Relaxed structures: Fm-3m Rh(100) on P-6m2 WN(10-12)

9 cells of Rh(100) on 4 of WN(10-12), with [01-1] along [5-4-1-3]; the film is strained by +0.3% and +0.0% in the plane and +0.0% along its normal. The learned potential PET-MAD placed the film on the substrate, for up to three pairs of terminations. DFT then relaxed up to 6 Å on each side of the interface, with the rest of the substrate held and the rest of the film rigid, and the same atoms of each slab alone.

The interface (N40Rh63W40), relaxed in r2SCAN+rVV10:
143
Lattice="5.6898 5.7113 0 -5.6898 5.7113 0 0 0 38.4" pbc="T T F"
N -2.844 4.774 6.751
N 0.001 4.774 6.751
N 2.846 4.774 6.751
N 0.001 10.486 6.751
W -1.419 3.651 7.484
W 1.426 3.651 7.484
W -1.419 9.362 7.484
W 1.426 9.362 7.484
N -1.421 1.555 7.913
N 1.424 1.555 7.913
N -1.421 7.266 7.913
N 1.424 7.266 7.913
W 0.002 0.154 8.539
W -2.843 5.865 8.539
W 0.001 5.865 8.539
W 2.846 5.865 8.539
N -2.841 3.664 9.113
N 0.004 3.664 9.113
N 2.849 3.664 9.113
N 0.004 9.375 9.113
W -1.42 2.228 9.884
W 1.425 2.228 9.884
W -1.42 7.94 9.884
W 1.425 7.94 9.884
N -4.268 5.83 10.219
N -1.423 5.83 10.219
N 1.422 5.83 10.219
N 4.267 5.83 10.219
W -2.844 4.408 11.089
W 0.001 4.408 11.089
W 2.846 4.408 11.089
W 0.001 10.119 11.089
N 0 2.233 11.505
N -2.845 7.944 11.505
N 0 7.944 11.505
N 2.845 7.944 11.505
W -4.267 6.506 12.326
W -1.422 6.506 12.326
W 1.422 6.506 12.326
W 4.267 6.506 12.326
N -4.267 4.359 12.742
N -1.422 4.359 12.742
N 1.422 4.359 12.742
N 4.267 4.359 12.742
W -2.853 2.931 13.539
W 0.009 8.643 13.539
W -0.006 2.96 13.554
W 2.851 2.96 13.554
N -0.014 0.791 13.978
N -2.83 6.503 13.978
N 0.024 6.452 14.037
N 2.822 6.452 14.037
W -4.267 5.052 14.842
W -1.392 5.092 14.834
W 4.238 5.092 14.834
W 1.423 5.058 14.922
N 1.423 8.686 15.12
N -1.441 2.966 15.233
N 1.423 2.974 15.211
N -1.403 8.678 15.233
W -0.004 1.558 15.994
W -2.84 7.269 15.995
W 0.009 7.255 16.027
W 2.837 7.255 16.026
N -2.803 5.162 16.323
N -0.041 10.874 16.323
N -0.01 5.038 16.593
N 2.856 5.038 16.593
W -1.514 3.663 17.399
W -1.331 9.374 17.399
N -1.409 1.585 17.512
N 1.423 1.576 17.524
N 1.423 7.172 17.542
N -1.435 7.296 17.512
W 1.423 3.7 17.577
W -5.547 5.781 18.38
W -2.987 5.779 18.38
W 1.422 9.008 18.386
W -0.107 5.992 18.564
W 2.953 5.991 18.563
Rh -0.31 3.868 19.849
Rh 3.155 3.867 19.85
Rh 1.422 1.966 20.234
Rh -0.324 8.118 20.187
Rh 3.169 8.12 20.184
Rh -4.268 4.441 20.485
Rh -2.051 6.094 20.508
Rh 1.424 6.064 20.518
Rh 4.893 6.094 20.508
Rh -0.491 2.376 22.218
Rh -2.354 8.087 22.219
Rh 1.423 4.211 22.284
Rh -2.328 4.269 22.326
Rh 1.423 8.079 22.29
Rh -0.517 9.98 22.326
Rh -4.268 6.22 22.367
Rh -0.419 6.159 22.406
Rh 3.265 6.159 22.408
Rh -0.468 0.472 24.209
Rh 1.423 2.385 24.185
Rh -0.467 4.255 24.197
Rh 3.313 4.254 24.197
Rh -2.376 6.183 24.209
Rh 1.422 6.173 24.233
Rh -0.478 8.083 24.186
Rh 3.323 8.084 24.186
Rh 1.423 9.979 24.175
Rh -0.474 2.364 26.098
Rh -2.37 4.268 26.098
Rh 1.423 4.268 26.098
Rh -4.267 6.172 26.098
Rh -0.474 6.172 26.098
Rh 3.319 6.172 26.098
Rh -2.37 8.076 26.098
Rh 1.423 8.076 26.098
Rh -0.474 9.979 26.098
Rh 1.422 2.365 27.99
Rh -0.475 4.269 27.99
Rh 3.318 4.269 27.99
Rh -2.371 6.172 27.99
Rh 1.422 6.172 27.99
Rh 5.215 6.172 27.99
Rh -0.475 8.076 27.99
Rh 3.318 8.076 27.99
Rh 1.422 9.98 27.99
Rh -0.475 2.363 29.881
Rh -2.371 4.267 29.881
Rh 1.422 4.267 29.881
Rh -4.268 6.171 29.881
Rh -0.475 6.171 29.881
Rh 3.318 6.171 29.881
Rh -2.372 8.074 29.881
Rh 1.422 8.074 29.881
Rh -0.475 9.978 29.881
Rh 1.424 2.364 31.684
Rh -0.472 4.267 31.684
Rh 3.321 4.267 31.684
Rh -2.369 6.171 31.684
Rh 1.424 6.171 31.684
Rh 5.217 6.171 31.684
Rh -0.473 8.075 31.684
Rh 3.321 8.075 31.684
Rh 1.424 9.979 31.684

The strained slab of Fm-3m Rh(100) alone (Rh63), relaxed in r2SCAN+rVV10:
63
Lattice="5.6898 5.7113 0 -5.6898 5.7113 0 0 0 25.6" pbc="T T F"
Rh -0.472 0.526 7.161
Rh -2.369 2.43 7.161
Rh 1.425 2.43 7.161
Rh -4.265 4.334 7.161
Rh -0.472 4.334 7.161
Rh 3.321 4.334 7.161
Rh -2.369 6.238 7.161
Rh 1.424 6.238 7.161
Rh -0.472 8.142 7.161
Rh -0.472 2.43 8.993
Rh -2.369 4.334 8.993
Rh 1.425 4.334 8.993
Rh -4.265 6.238 8.993
Rh -0.472 6.238 8.993
Rh 3.321 6.238 8.993
Rh -2.369 8.142 8.993
Rh 1.424 8.142 8.993
Rh -0.472 10.045 8.993
Rh -0.472 0.526 10.886
Rh -2.369 2.43 10.886
Rh 1.424 2.43 10.886
Rh -4.265 4.334 10.886
Rh -0.472 4.334 10.886
Rh 3.321 4.334 10.886
Rh -2.369 6.238 10.886
Rh 1.424 6.238 10.886
Rh -0.472 8.142 10.886
Rh -0.472 2.43 12.8
Rh -2.369 4.334 12.8
Rh 1.425 4.334 12.8
Rh -4.265 6.238 12.8
Rh -0.472 6.238 12.8
Rh 3.321 6.238 12.8
Rh -2.369 8.142 12.8
Rh 1.424 8.142 12.8
Rh -0.472 10.045 12.8
Rh -0.473 0.527 14.691
Rh -2.369 2.431 14.691
Rh 1.424 2.431 14.691
Rh -4.266 4.334 14.691
Rh -0.473 4.334 14.691
Rh 3.32 4.334 14.691
Rh -2.369 6.238 14.691
Rh 1.424 6.238 14.691
Rh -0.473 8.142 14.691
Rh -0.473 2.429 16.582
Rh -2.37 4.333 16.582
Rh 1.423 4.333 16.582
Rh -4.266 6.237 16.582
Rh -0.473 6.237 16.582
Rh 3.32 6.237 16.582
Rh -2.37 8.14 16.582
Rh 1.424 8.14 16.582
Rh -0.473 10.044 16.582
Rh -0.471 0.526 18.385
Rh -2.367 2.429 18.385
Rh 1.426 2.429 18.385
Rh -4.264 4.333 18.385
Rh -0.471 4.333 18.385
Rh 3.322 4.333 18.385
Rh -2.367 6.237 18.385
Rh 1.426 6.237 18.385
Rh -0.471 8.141 18.385
